Relaxed point defects in CoNiSi2 (P21)

Each is one defect in a periodic cell, named by the atoms that it adds and removes. Nearby atoms may have rearranged, and its site needn't be the most stable one. Unless it was free, the lattice is the bulk crystal's, which may come from another functional.

As in place of one Co atom (AsCo23Ni24Si48), relaxed in r2SCAN:
96
Lattice="6.2326 -4.4155 -6.2512 6.2383 -4.4155 6.2634 -6.2354 -8.8309 -0.0061" pbc="T T T"
Co 4.507 -7.899 -5.469
Co 0.76 -13.241 -4.809
Ni 2.308 -10.968 -4.501
Ni 2.345 -6.572 -4.487
Si 2.917 -13.17 -3.957
Ni 4.854 -10.079 -3.97
Si 2.928 -8.761 -3.918
Ni 4.795 -5.688 -3.906
Si 2.921 -4.33 -3.942
Si -0.785 -12.321 -3.349
Si 5.467 -7.895 -3.346
Si 0.657 -10.09 -2.934
Si 7.034 -10.108 -2.899
Si 0.767 -5.688 -2.905
Si 6.999 -5.684 -2.895
Si 3.479 -11.074 -2.5
Ni 1.394 -7.885 -2.358
Si 3.293 -15.387 -2.309
Ni 1.428 -12.286 -2.326
Si -2.972 -10.95 -2.31
Ni 7.665 -7.895 -2.33
Si 3.285 -6.532 -2.296
Ni 1.409 -3.476 -2.342
Ni 3.931 -13.226 -1.765
Ni 3.922 -8.761 -1.752
Ni -2.357 -8.763 -1.738
Ni 3.891 -4.342 -1.75
Co 5.523 -11.046 -1.456
Co -0.793 -6.603 -1.452
Co 5.46 -15.456 -1.446
Co -0.829 -11.028 -1.436
Co 5.46 -6.597 -1.448
Co 7.967 -10.103 -0.759
Si -0.187 -8.798 -0.758
Si 6.082 -8.765 -0.762
Co 7.933 -5.751 -0.771
Co 1.704 -5.635 -0.775
Co 1.691 -1.264 -0.769
Si 6.059 -13.22 -0.738
As 2 -10.348 -0.739
Si -0.208 -4.364 -0.745
Si 6.048 -4.356 -0.731
Si 2.309 -7.811 -0.16
Si 8.581 -12.358 -0.137
Si 8.571 -7.955 -0.12
Si -3.915 -7.931 -0.136
Si 2.315 -3.501 -0.141
Si 2.4 -12.613 -0.03
Si 3.921 -14.61 0.131
Si -2.376 -10.143 0.142
Si -2.345 -5.725 0.122
Si 3.894 -5.714 0.138
Si 4.176 -10.14 0.208
Si 10.137 -10.149 0.159
Si 6.417 -15.421 0.748
Si 0.185 -6.557 0.73
Si 0.171 -2.163 0.742
Co 4.537 -12.347 0.806
Si 0.086 -10.983 0.799
Si 6.475 -11.035 0.756
Co -1.725 -7.888 0.771
Co 4.507 -7.888 0.757
Co 10.746 -7.908 0.794
Si 6.407 -6.595 0.755
Co 4.478 -3.496 0.784
Co 7.014 -13.238 1.439
Co 0.77 -8.795 1.419
Co 0.746 -13.246 1.461
Co 7.004 -8.834 1.453
Co 0.774 -4.385 1.453
Ni 2.303 -11.001 1.781
Ni 8.549 -6.569 1.763
Ni 2.335 -6.537 1.777
Ni 2.308 -2.144 1.759
Ni 4.764 -14.534 2.327
Ni -1.464 -10.109 2.341
Si 2.929 -8.753 2.264
Ni 4.797 -5.692 2.336
Si 2.929 -4.321 2.316
Si 2.92 -13.175 2.368
Ni 4.817 -10.101 2.383
Si -0.79 -12.329 2.91
Si 5.445 -12.324 2.911
Si -0.73 -7.924 2.89
Si 5.458 -7.902 2.902
Si 0.76 -10.118 3.343
Si 6.992 -5.702 3.363
Ni 1.413 -12.318 3.941
Ni 1.447 -7.918 3.906
Si 3.288 -10.954 3.958
Si 3.294 -6.537 3.957
Ni 3.895 -8.767 4.489
Ni 3.904 -4.363 4.511
Co 5.449 -6.62 4.808
Co 1.718 -10.11 5.477
Si 6.035 -4.38 5.526

As in place of one Ni atom (AsCo24Ni23Si48), relaxed in r2SCAN:
96
Lattice="6.2326 -4.4155 -6.2512 6.2383 -4.4155 6.2634 -6.2354 -8.8309 -0.0061" pbc="T T T"
Co 4.537 -7.895 -5.502
Co 0.743 -13.272 -4.847
Ni 2.316 -6.499 -4.529
As 2.33 -10.731 -4.313
Si 2.917 -13.252 -4
Ni 4.793 -10.109 -3.923
Si 3.058 -8.493 -3.871
Ni 4.805 -5.693 -3.924
Si 2.94 -4.318 -3.947
Si -0.751 -12.32 -3.378
Si 5.502 -7.908 -3.352
Si 6.997 -10.131 -2.899
Si 0.768 -5.692 -2.905
Si 7.013 -5.703 -2.909
Si 0.607 -10.011 -2.749
Si 3.283 -15.381 -2.322
Ni 1.437 -12.319 -2.346
Si -2.948 -10.961 -2.323
Ni 1.428 -7.871 -2.309
Ni 7.664 -7.915 -2.333
Si 3.306 -6.505 -2.284
Ni 1.429 -3.492 -2.334
Si 3.347 -10.967 -2.087
Ni 3.886 -13.199 -1.774
Ni -2.331 -8.784 -1.764
Ni 3.916 -4.348 -1.76
Ni 3.93 -8.746 -1.716
Co 5.438 -15.466 -1.479
Co -0.765 -6.625 -1.473
Co 5.478 -6.609 -1.451
Co -0.807 -11.068 -1.428
Co 5.488 -11.05 -1.419
Co 7.953 -10.121 -0.766
Co 1.723 -5.695 -0.771
Co 7.953 -5.704 -0.766
Si -0.175 -4.385 -0.757
Co 1.714 -1.29 -0.787
Si 6.042 -13.229 -0.74
Co 1.713 -10.105 -0.719
Si -0.194 -8.791 -0.708
Si 6.063 -8.789 -0.732
Si 6.054 -4.39 -0.74
Si 2.32 -12.38 -0.123
Si 8.587 -12.371 -0.131
Si -3.909 -7.945 -0.126
Si 2.336 -7.933 -0.122
Si 8.561 -7.948 -0.139
Si 2.339 -3.54 -0.147
Si 3.892 -14.57 0.124
Si -2.335 -10.183 0.126
Si 10.143 -10.147 0.129
Si -2.264 -5.752 0.055
Si 3.907 -5.736 0.141
Si 3.915 -10.125 0.188
Si 6.365 -15.461 0.652
Si 0.185 -6.592 0.742
Si 6.426 -6.597 0.745
Si 0.19 -2.189 0.723
Co 4.52 -12.321 0.779
Si 0.186 -11.02 0.761
Si 6.431 -11.016 0.755
Co -1.718 -7.94 0.758
Co 4.52 -7.898 0.779
Co 10.724 -7.917 0.763
Co 4.521 -3.511 0.773
Co 0.782 -4.427 1.445
Co 0.778 -13.262 1.452
Co 7.048 -13.294 1.47
Co 0.771 -8.823 1.461
Co 7.007 -8.822 1.453
Ni 2.322 -2.196 1.74
Ni 2.341 -10.993 1.759
Ni 2.326 -6.573 1.759
Ni 8.569 -6.567 1.753
Ni 4.801 -14.535 2.317
Si 2.939 -13.176 2.311
Ni -1.416 -10.142 2.327
Ni 4.81 -10.111 2.338
Si 2.931 -8.752 2.314
Ni 4.807 -5.708 2.335
Si 2.939 -4.355 2.301
Si -0.773 -12.349 2.891
Si 5.463 -12.323 2.895
Si -0.806 -7.914 2.893
Si 5.467 -7.914 2.899
Si 0.769 -10.131 3.341
Si 7.008 -5.716 3.354
Ni 1.43 -12.329 3.911
Si 3.302 -10.967 3.935
Ni 1.417 -7.911 3.924
Si 3.291 -6.548 3.945
Ni 3.909 -8.764 4.477
Ni 3.887 -4.366 4.488
Co 5.459 -6.631 4.796
Co 1.729 -10.111 5.461
Si 6.029 -4.408 5.486

As in place of one Si atom (AsCo24Ni24Si47), relaxed in r2SCAN:
96
Lattice="6.2326 -4.4155 -6.2512 6.2383 -4.4155 6.2634 -6.2354 -8.8309 -0.0061" pbc="T T T"
Co 4.531 -7.89 -5.493
Co 0.768 -13.243 -4.804
Ni 2.358 -10.977 -4.516
Ni 2.332 -6.556 -4.506
Si 2.975 -8.714 -3.97
Si 2.937 -13.168 -3.95
Ni 4.806 -10.117 -3.909
Ni 4.795 -5.711 -3.921
Si 2.932 -4.333 -3.945
Si -0.805 -12.368 -3.354
Si 5.47 -7.917 -3.35
As 0.771 -10.126 -2.89
Si 7.012 -10.121 -2.894
Si 0.77 -5.698 -2.901
Si 7.005 -5.715 -2.9
Si 3.297 -15.374 -2.306
Ni 1.447 -12.357 -2.327
Si -2.944 -10.953 -2.31
Si 3.337 -10.979 -2.285
Ni 1.435 -7.87 -2.329
Ni 7.668 -7.906 -2.327
Si 3.299 -6.542 -2.3
Ni 1.429 -3.485 -2.331
Ni -2.325 -8.769 -1.754
Ni 3.906 -8.777 -1.758
Ni 3.914 -13.197 -1.747
Ni 3.894 -4.363 -1.747
Co 5.462 -15.455 -1.457
Co -0.791 -11.047 -1.442
Co 5.479 -11.04 -1.436
Co -0.77 -6.622 -1.447
Co 5.463 -6.625 -1.447
Co 7.957 -10.104 -0.762
Co 1.719 -5.684 -0.767
Co 7.952 -5.7 -0.76
Co 1.719 -1.273 -0.768
Si 6.051 -13.213 -0.73
Co 1.73 -10.1 -0.748
Si -0.199 -8.776 -0.695
Si 6.049 -8.795 -0.736
Si -0.184 -4.379 -0.744
Si 6.045 -4.389 -0.733
Si 2.334 -12.365 -0.132
Si 8.576 -12.353 -0.134
Si -3.898 -7.942 -0.141
Si 2.341 -7.932 -0.136
Si 8.571 -7.942 -0.13
Si 2.336 -3.524 -0.134
Si 3.9 -14.568 0.138
Si -2.336 -10.147 0.141
Si 3.909 -10.142 0.144
Si 10.141 -10.144 0.145
Si -2.328 -5.728 0.136
Si 3.905 -5.733 0.145
Si 6.425 -15.434 0.707
Si 6.426 -6.59 0.75
Si 0.196 -2.171 0.742
Co 4.515 -12.31 0.773
Si 0.194 -11.006 0.752
Si 6.428 -11.001 0.752
Co -1.718 -7.89 0.784
Co 4.522 -7.897 0.777
Co 10.754 -7.898 0.784
Si 0.194 -6.581 0.75
Co 4.523 -3.483 0.776
Co 0.776 -13.248 1.456
Co 7.017 -13.231 1.455
Co 0.781 -8.821 1.462
Co 7.01 -8.827 1.459
Co 0.779 -4.414 1.455
Ni 2.338 -10.981 1.757
Ni 2.337 -6.564 1.758
Ni 8.564 -6.569 1.763
Ni 2.335 -2.151 1.758
Ni 4.778 -14.53 2.32
Si 2.935 -13.164 2.313
Ni -1.426 -10.111 2.333
Ni 4.804 -10.095 2.337
Si 2.94 -8.744 2.313
Ni 4.808 -5.694 2.34
Si 2.942 -4.332 2.308
Si -0.768 -12.33 2.9
Si 5.435 -12.29 2.893
Si -0.763 -7.916 2.91
Si 5.468 -7.907 2.908
Si 0.779 -10.123 3.353
Si 7.011 -5.704 3.363
Ni 1.437 -12.318 3.927
Ni 1.438 -7.904 3.928
Si 3.301 -10.952 3.956
Si 3.304 -6.539 3.953
Ni 3.909 -8.771 4.507
Ni 3.907 -4.357 4.504
Co 5.467 -6.619 4.809
Co 1.723 -10.104 5.484
Si 6.049 -4.384 5.517
